Relaxed structures: Fm-3m PbF2(111) on P4/mmm K2PdCl4(100)

4 cells of PbF2(111) on 2 of K2PdCl4(100), with [1-21] along [010]; the film is strained by −3.0% and −3.8% in the plane and +4.0% along its normal. The learned potential PET-MAD placed the film on the substrate, for up to three pairs of terminations. DFT then relaxed up to 6 Å on each side of the interface, with the rest of the substrate held and the rest of the film rigid, and the same atoms of each slab alone.

The interface (24 Cl, 48 F, 12 K, 24 Pb and 6 Pd atoms), relaxed in r2SCAN+rVV10:
114
Lattice="0 7.0043 0 -8.0222 0 0 0 0 56" pbc="T T F"
K -2.008 0 7.407
Cl -4.009 1.66 8.896
Cl -0.001 1.656 8.895
Cl -0.008 5.348 8.893
Cl -4.018 5.352 8.892
Pd -8.006 0.001 10.521
Pd -4.025 0.002 10.521
K -6.017 3.504 10.511
K -2.009 3.506 10.591
Cl -8.007 1.637 12.166
Cl -4.025 1.638 12.167
Cl -8.008 5.367 12.167
Cl -4.026 5.368 12.167
K -6.017 0 14.019
K -2.006 0 14.019
Cl -4.011 1.637 15.884
Cl 0 1.637 15.884
Cl -4.011 5.367 15.884
Cl 0 5.367 15.884
Pd -4.011 0 17.521
Pd 0 0 17.521
K -6.017 3.502 17.521
K -2.006 3.502 17.521
Cl -4.011 1.637 19.158
Cl 0 1.637 19.158
Cl -4.011 5.367 19.158
Cl 0 5.367 19.158
K -6.017 0 21.023
K -2.006 0 21.023
Cl -4.008 1.596 22.918
Cl -0.007 1.599 22.917
Cl -8.02 5.346 22.882
Cl -4.02 5.343 22.883
K -6.02 3.447 24.544
K -2.009 3.463 24.469
Pd -3.938 6.952 24.547
Pd -0.079 6.955 24.545
Cl -3.931 5.263 26.138
Cl -0.087 5.265 26.136
Cl -3.881 1.599 26.192
Cl -0.137 1.601 26.191
K -6.022 6.992 27.421
F -6.025 2.49 29.196
F -2.015 2.658 29.274
F -7.907 6.155 29.282
F -4.151 6.156 29.285
Pb -2.019 4.98 29.892
Pb -3.984 1.468 30.067
Pb -0.048 1.467 30.065
Pb -6.029 4.867 30.174
F -2.015 0.243 31.025
F -3.947 3.81 31.034
F -0.09 3.809 31.033
F -6.027 0.229 31.057
F -4.022 1.461 32.592
F -0.012 1.46 32.59
F -6.03 4.92 32.604
F -2.019 4.967 32.588
Pb -2.018 0.251 33.549
Pb -6.029 0.294 33.554
Pb -3.998 3.782 33.572
Pb -0.04 3.781 33.572
F -6.03 2.606 34.504
F -2.019 2.606 34.504
F -4.024 6.108 34.504
F -0.013 6.108 34.504
F -6.029 0.275 36.176
F -2.018 0.275 36.176
F -4.024 3.777 36.176
F -0.013 3.777 36.176
Pb -6.029 2.608 37.109
Pb -2.018 2.608 37.109
Pb -4.023 6.11 37.109
Pb -0.012 6.11 37.109
F -4.024 1.439 38.043
F -0.013 1.439 38.043
F -6.03 4.941 38.043
F -2.019 4.941 38.043
F -6.029 2.61 39.715
F -2.018 2.61 39.715
F -4.024 6.112 39.715
F -0.013 6.112 39.715
Pb -4.023 1.441 40.649
Pb -0.012 1.441 40.649
Pb -6.029 4.943 40.649
Pb -2.018 4.943 40.649
F -6.03 0.271 41.583
F -2.019 0.271 41.583
F -4.024 3.774 41.583
F -0.013 3.774 41.583
F -4.024 1.443 43.255
F -0.013 1.443 43.255
F -6.029 4.945 43.255
F -2.018 4.945 43.255
Pb -6.029 0.274 44.209
Pb -2.018 0.274 44.209
Pb -4.023 3.776 44.209
Pb -0.012 3.776 44.209
F -6.023 2.603 45.188
F -2.012 2.603 45.188
F -4.018 6.105 45.188
F -0.006 6.105 45.188
F -6.024 0.281 46.743
F -2.013 0.281 46.743
F -4.019 3.784 46.743
F -0.008 3.784 46.743
Pb -6.029 2.61 47.736
Pb -2.018 2.61 47.736
Pb -4.024 6.112 47.736
Pb -0.013 6.112 47.736
F -4.024 1.439 48.567
F -0.013 1.439 48.567
F -6.03 4.941 48.567
F -2.019 4.941 48.567

The strained slab of Fm-3m PbF2(111) alone (48 F and 24 Pb atoms), relaxed in r2SCAN+rVV10:
72
Lattice="0 7.0043 0 -8.0222 0 0 0 0 33.6" pbc="T T F"
F -4.019 6.113 7.148
F -6.022 2.612 7.153
F -2.014 2.61 7.156
F -0.012 6.111 7.15
Pb -4.021 1.439 7.977
Pb -0.01 1.436 7.973
Pb -6.025 4.94 7.979
Pb -2.023 4.939 7.978
F -6.024 0.265 8.955
F -2.021 0.265 8.957
F -4.022 3.769 8.963
F -0.017 3.761 8.952
F -4.022 1.44 10.498
F -0.012 1.447 10.49
F -6.035 4.948 10.5
F -2.02 4.949 10.498
Pb -6.03 0.273 11.48
Pb -2.015 0.275 11.483
Pb -4.024 3.773 11.484
Pb -0.016 3.768 11.481
F -6.028 2.601 12.422
F -2.017 2.601 12.422
F -4.023 6.103 12.422
F -0.012 6.103 12.422
F -6.028 0.27 14.094
F -2.017 0.27 14.094
F -4.022 3.772 14.094
F -0.011 3.772 14.094
Pb -6.028 2.603 15.027
Pb -2.017 2.603 15.027
Pb -4.022 6.105 15.027
Pb -0.011 6.105 15.027
F -4.023 1.433 15.961
F -0.012 1.433 15.961
F -6.028 4.936 15.961
F -2.017 4.936 15.961
F -6.028 2.605 17.633
F -2.017 2.605 17.633
F -4.022 6.107 17.633
F -0.011 6.107 17.633
Pb -4.022 1.435 18.567
Pb -0.011 1.435 18.567
Pb -6.028 4.938 18.567
Pb -2.017 4.938 18.567
F -6.028 0.266 19.501
F -2.017 0.266 19.501
F -4.023 3.768 19.501
F -0.012 3.768 19.501
F -4.022 1.437 21.173
F -0.011 1.437 21.173
F -6.028 4.939 21.173
F -2.017 4.939 21.173
Pb -6.028 0.268 22.127
Pb -2.016 0.268 22.127
Pb -4.022 3.77 22.127
Pb -0.011 3.77 22.127
F -6.022 2.597 23.106
F -2.01 2.597 23.106
F -4.016 6.099 23.106
F -0.005 6.099 23.106
F -6.023 0.276 24.662
F -2.012 0.276 24.662
F -4.017 3.778 24.662
F -0.006 3.778 24.662
Pb -6.028 2.604 25.654
Pb -2.017 2.604 25.654
Pb -4.022 6.106 25.654
Pb -0.011 6.106 25.654
F -4.023 1.434 26.485
F -0.012 1.434 26.485
F -6.028 4.936 26.485
F -2.017 4.936 26.485
